Relaxed structures: Fm-3m SrCl2(111) on P63/mmc MoS2(0001)

4 cells of SrCl2(111) on 9 of MoS2(0001), with [1-10] along [11-20]; the film is strained by −3.3% and −3.3% in the plane and +4.6% along its normal. The learned potential PET-MAD placed the film on the substrate, for up to three pairs of terminations. DFT then relaxed up to 6 Å on each side of the interface, with the rest of the substrate held and the rest of the film rigid, and the same atoms of each slab alone.

The interface (40 Cl, 36 Mo, 72 S and 20 Sr atoms), relaxed in r2SCAN+rVV10:
168
Lattice="9.5243 0 0 -4.7622 8.2483 0 0 0 57.6" pbc="T T F"
S 1.586 0.918 6.837
S 4.761 0.918 6.837
S 7.936 0.918 6.837
S -0.001 3.667 6.837
S 3.174 3.667 6.837
S 6.348 3.667 6.837
S -1.589 6.417 6.837
S 1.586 6.417 6.837
S 4.761 6.417 6.837
Mo -0.002 1.833 8.393
Mo 3.173 1.833 8.393
Mo 6.347 1.833 8.393
Mo -1.59 4.583 8.393
Mo 1.585 4.583 8.393
Mo 4.76 4.583 8.393
Mo -3.177 7.332 8.393
Mo -0.002 7.332 8.393
Mo 3.173 7.332 8.393
S 1.585 0.918 9.948
S 4.76 0.918 9.948
S 7.935 0.918 9.948
S -0.002 3.668 9.948
S 3.173 3.668 9.948
S 6.348 3.668 9.948
S -1.589 6.417 9.948
S 1.585 6.417 9.948
S 4.76 6.417 9.948
S 0 1.833 12.998
S 3.175 1.833 12.998
S 6.349 1.833 12.998
S -1.587 4.582 12.998
S 1.587 4.582 12.998
S 4.762 4.582 12.998
S -3.175 7.332 12.998
S 0 7.332 12.998
S 3.175 7.332 12.998
Mo 1.587 0.916 14.554
Mo 4.762 0.916 14.554
Mo 7.937 0.916 14.554
Mo 0 3.666 14.554
Mo 3.175 3.666 14.554
Mo 6.349 3.666 14.554
Mo -1.587 6.415 14.554
Mo 1.587 6.415 14.554
Mo 4.762 6.415 14.554
S 0 1.833 16.11
S 3.175 1.833 16.11
S 6.349 1.833 16.11
S -1.587 4.582 16.11
S 1.587 4.582 16.11
S 4.762 4.582 16.11
S -3.175 7.332 16.11
S 0 7.332 16.11
S 3.175 7.332 16.11
S 1.587 0.916 19.2
S 4.762 0.916 19.2
S 7.937 0.916 19.2
S 0 3.666 19.2
S 3.175 3.666 19.2
S 6.349 3.666 19.2
S -1.587 6.415 19.2
S 1.587 6.415 19.2
S 4.762 6.415 19.2
Mo 0 1.833 20.755
Mo 3.175 1.833 20.755
Mo 6.349 1.833 20.755
Mo -1.587 4.582 20.755
Mo 1.587 4.582 20.755
Mo 4.762 4.582 20.755
Mo -3.175 7.332 20.755
Mo 0 7.332 20.755
Mo 3.175 7.332 20.755
S 1.587 0.916 22.311
S 4.762 0.916 22.311
S 7.937 0.916 22.311
S 0 3.666 22.311
S 3.175 3.666 22.311
S 6.349 3.666 22.311
S -1.587 6.415 22.311
S 1.587 6.415 22.311
S 4.762 6.415 22.311
S 0.011 1.827 25.338
S 6.347 1.83 25.345
S -1.586 4.59 25.341
S 3.18 1.837 25.367
S 1.602 4.589 25.36
S 4.76 4.587 25.366
S -3.174 7.328 25.366
S 0.008 7.331 25.367
S 3.18 7.32 25.363
Mo 1.59 0.915 26.916
Mo 4.767 0.915 26.921
Mo 7.941 0.917 26.895
Mo 0.002 3.664 26.888
Mo 3.178 3.664 26.927
Mo 6.356 3.663 26.899
Mo -1.583 6.413 26.919
Mo 1.59 6.415 26.927
Mo 4.768 6.415 26.927
S -0.007 1.844 28.442
S -1.578 4.566 28.448
S 3.175 1.83 28.481
S 6.37 1.84 28.453
S 1.574 4.572 28.47
S 4.779 4.575 28.478
S -3.168 7.335 28.482
S 0.002 7.332 28.483
S 3.181 7.349 28.475
Cl 2.958 5.487 31.613
Cl 0.595 1.344 31.679
Cl 5.314 1.351 31.656
Cl -1.813 5.516 31.666
Sr 0.577 4.116 32.792
Sr 5.331 4.117 32.798
Sr -1.806 8.238 32.817
Sr 2.953 8.23 32.798
Cl 7.714 2.739 33.865
Cl 2.956 2.756 33.89
Cl 0.587 6.853 33.889
Cl 5.322 6.854 33.895
Cl 0.568 4.109 35.882
Cl 5.341 4.109 35.886
Cl -1.806 8.238 35.879
Cl 2.954 8.244 35.883
Sr 2.955 2.739 36.981
Sr 7.717 2.739 36.981
Sr 0.574 6.863 36.981
Sr 5.336 6.863 36.981
Cl 0.574 1.364 38.072
Cl 5.336 1.364 38.072
Cl -1.807 5.488 38.072
Cl 2.955 5.488 38.072
Cl 2.955 2.739 40.095
Cl 7.717 2.739 40.095
Cl 0.574 6.863 40.095
Cl 5.336 6.863 40.095
Sr 0.574 1.364 41.186
Sr 5.336 1.364 41.186
Sr -1.807 5.488 41.186
Sr 2.955 5.488 41.186
Cl 0.574 4.114 42.277
Cl 5.336 4.114 42.277
Cl -1.807 8.238 42.277
Cl 2.955 8.238 42.277
Cl 0.574 1.364 44.299
Cl 5.336 1.364 44.299
Cl -1.807 5.488 44.299
Cl 2.955 5.488 44.299
Sr 0.574 4.114 45.39
Sr 5.336 4.114 45.39
Sr -1.807 8.238 45.39
Sr 2.955 8.238 45.39
Cl 2.957 2.74 46.481
Cl 7.719 2.74 46.481
Cl 0.576 6.865 46.481
Cl 5.338 6.865 46.481
Cl 0.552 4.101 48.483
Cl 5.314 4.101 48.483
Cl -1.829 8.225 48.483
Cl 2.933 8.225 48.483
Sr 2.933 2.725 49.578
Sr 7.695 2.725 49.578
Sr 0.552 6.849 49.578
Sr 5.314 6.849 49.578
Cl 0.555 1.353 50.763
Cl 5.317 1.353 50.763
Cl -1.826 5.478 50.763
Cl 2.936 5.478 50.763

The strained slab of Fm-3m SrCl2(111) alone (40 Cl and 20 Sr atoms), relaxed in r2SCAN+rVV10:
60
Lattice="9.5243 0 0 -4.7622 8.2483 0 0 0 33.6" pbc="T T F"
Cl 0.575 1.362 7.216
Cl 5.337 1.362 7.216
Cl -1.806 5.486 7.216
Cl 2.956 5.486 7.216
Sr 0.573 4.113 8.415
Sr 5.335 4.113 8.415
Sr -1.808 8.237 8.415
Sr 2.954 8.237 8.415
Cl 2.954 2.739 9.508
Cl 7.716 2.739 9.508
Cl 0.573 6.863 9.508
Cl 5.335 6.863 9.508
Cl 0.574 4.113 11.513
Cl 5.336 4.113 11.513
Cl -1.808 8.237 11.513
Cl 2.955 8.237 11.513
Sr 2.955 2.739 12.603
Sr 7.717 2.739 12.603
Sr 0.574 6.863 12.603
Sr 5.336 6.863 12.603
Cl 0.574 1.364 13.694
Cl 5.336 1.364 13.694
Cl -1.807 5.488 13.694
Cl 2.955 5.488 13.694
Cl 2.955 2.739 15.716
Cl 7.717 2.739 15.716
Cl 0.574 6.863 15.716
Cl 5.336 6.863 15.716
Sr 0.574 1.364 16.807
Sr 5.336 1.364 16.807
Sr -1.807 5.488 16.807
Sr 2.955 5.488 16.807
Cl 0.574 4.114 17.898
Cl 5.336 4.114 17.898
Cl -1.807 8.238 17.898
Cl 2.955 8.238 17.898
Cl 0.574 1.364 19.921
Cl 5.336 1.364 19.921
Cl -1.807 5.488 19.921
Cl 2.955 5.488 19.921
Sr 0.574 4.114 21.012
Sr 5.336 4.114 21.012
Sr -1.807 8.238 21.012
Sr 2.955 8.238 21.012
Cl 2.957 2.74 22.102
Cl 7.719 2.74 22.102
Cl 0.576 6.865 22.102
Cl 5.338 6.865 22.102
Cl 0.552 4.101 24.105
Cl 5.314 4.101 24.105
Cl -1.829 8.225 24.105
Cl 2.933 8.225 24.105
Sr 2.933 2.725 25.199
Sr 7.695 2.725 25.199
Sr 0.552 6.849 25.199
Sr 5.314 6.849 25.199
Cl 0.555 1.353 26.384
Cl 5.317 1.353 26.384
Cl -1.826 5.478 26.384
Cl 2.936 5.478 26.384
